Relaxed point defects in Cs2ZnZrSe4 (Fddd)

Each is one defect in a periodic cell, named by the atoms that it adds and removes. Nearby atoms may have rearranged, and its site needn't be the most stable one. Unless it was free, the lattice is the bulk crystal's, which may come from another functional.

One Cs vacancy (Cs23Se48Zn12Zr12, charge -1), relaxed in r2SCAN+rVV10:
95
Lattice="-6.0839 -14.3745 0 -9.1258 0 -12.8307 6.0839 -7.1872 -12.8307" pbc="T T T"
Se -6.87 -18.344 -23.84
Se -6.815 -14.003 -23.846
Se -3.843 -11.168 -23.835
Se -3.771 -6.806 -23.831
Zn -8.36 -19.763 -22.443
Zn -5.33 -12.59 -22.442
Se -9.833 -18.331 -21.052
Se -6.822 -11.169 -21.054
Se -0.791 -6.813 -21.057
Se -3.845 -14.005 -21.044
Cs -6.826 -16.157 -20.607
Cs -3.823 -9.001 -20.608
Cs -8.361 -12.591 -17.888
Cs -2.294 -12.565 -17.879
Cs -5.462 -19.787 -17.782
Cs -5.182 -5.356 -17.776
Se -2.315 -17.579 -17.455
Se -8.411 -17.452 -17.543
Se -2.236 -7.697 -17.545
Se -8.336 -7.564 -17.452
Se -11.398 -14.7 -17.438
Se -5.29 -14.726 -17.441
Se -5.364 -10.42 -17.44
Se 0.752 -10.45 -17.432
Zr -6.849 -16.16 -16.056
Zn -3.81 -16.161 -16.055
Zr -0.763 -16.17 -16.055
Zn -9.888 -16.13 -16.053
Zr -9.885 -8.98 -16.057
Zn -6.837 -8.977 -16.053
Zr -3.799 -8.988 -16.057
Zn -0.761 -9.019 -16.052
Zr -12.928 -16.137 -16.037
Zr 2.281 -9.007 -16.037
Se -5.285 -17.591 -14.692
Se -8.386 -14.701 -14.679
Se -2.303 -14.749 -14.657
Se -8.343 -10.401 -14.661
Se -2.263 -10.448 -14.68
Se -5.358 -7.553 -14.69
Se 0.716 -7.621 -14.643
Se -5.281 -3.149 -14.642
Cs -2.322 -19.768 -14.194
Cs -11.401 -12.582 -14.197
Cs -5.326 -12.576 -14.213
Cs 0.753 -12.569 -14.199
Cs -8.326 -5.379 -14.2
Cs -6.908 -16.301 -11.568
Cs -3.74 -8.86 -11.562
Cs -0.758 -16.179 -11.466
Cs -9.888 -8.983 -11.461
Cs 2.279 -8.977 -11.457
Cs -6.844 -1.801 -11.46
Se -3.827 -18.351 -10.976
Se -9.855 -13.984 -11.01
Se -3.771 -14.012 -11.017
Se -0.793 -11.173 -11.017
Se -6.876 -11.144 -11.01
Se -6.82 -6.807 -10.982
Se -0.694 -6.822 -10.956
Se -3.869 -3.966 -10.964
Zr -11.404 -12.574 -9.608
Zn -8.364 -12.566 -9.613
Zr -5.323 -12.58 -9.634
Zn -2.286 -12.592 -9.622
Zr 0.756 -12.586 -9.622
Zr -8.376 -5.392 -9.6
Zn -5.328 -5.384 -9.577
Zr -2.282 -5.391 -9.62
Zn 0.766 -5.402 -9.569
Zr 3.813 -5.389 -9.588
Se -6.872 -13.991 -8.23
Se -0.791 -14.006 -8.228
Se -9.857 -11.162 -8.204
Se -3.769 -11.169 -8.23
Se -3.828 -6.816 -8.209
Se 2.279 -6.792 -8.165
Se -6.843 -3.977 -8.19
Se -0.74 -3.966 -8.209
Cs -3.807 -16.179 -7.761
Cs -6.831 -8.98 -7.781
Cs -0.758 -8.982 -7.784
Cs -3.814 -1.801 -7.767
Cs -5.337 -12.579 -5.061
Cs -2.271 -5.382 -5.063
Se -8.349 -14.747 -4.597
Se -2.315 -10.397 -4.621
Se -5.294 -7.563 -4.618
Se 0.742 -3.208 -4.593
Zn -3.802 -8.977 -3.225
Zn -0.76 -1.786 -3.214
Se -5.371 -14.733 -1.808
Se -5.291 -10.397 -1.826
Se -2.312 -7.566 -1.822
Se -2.23 -3.218 -1.806
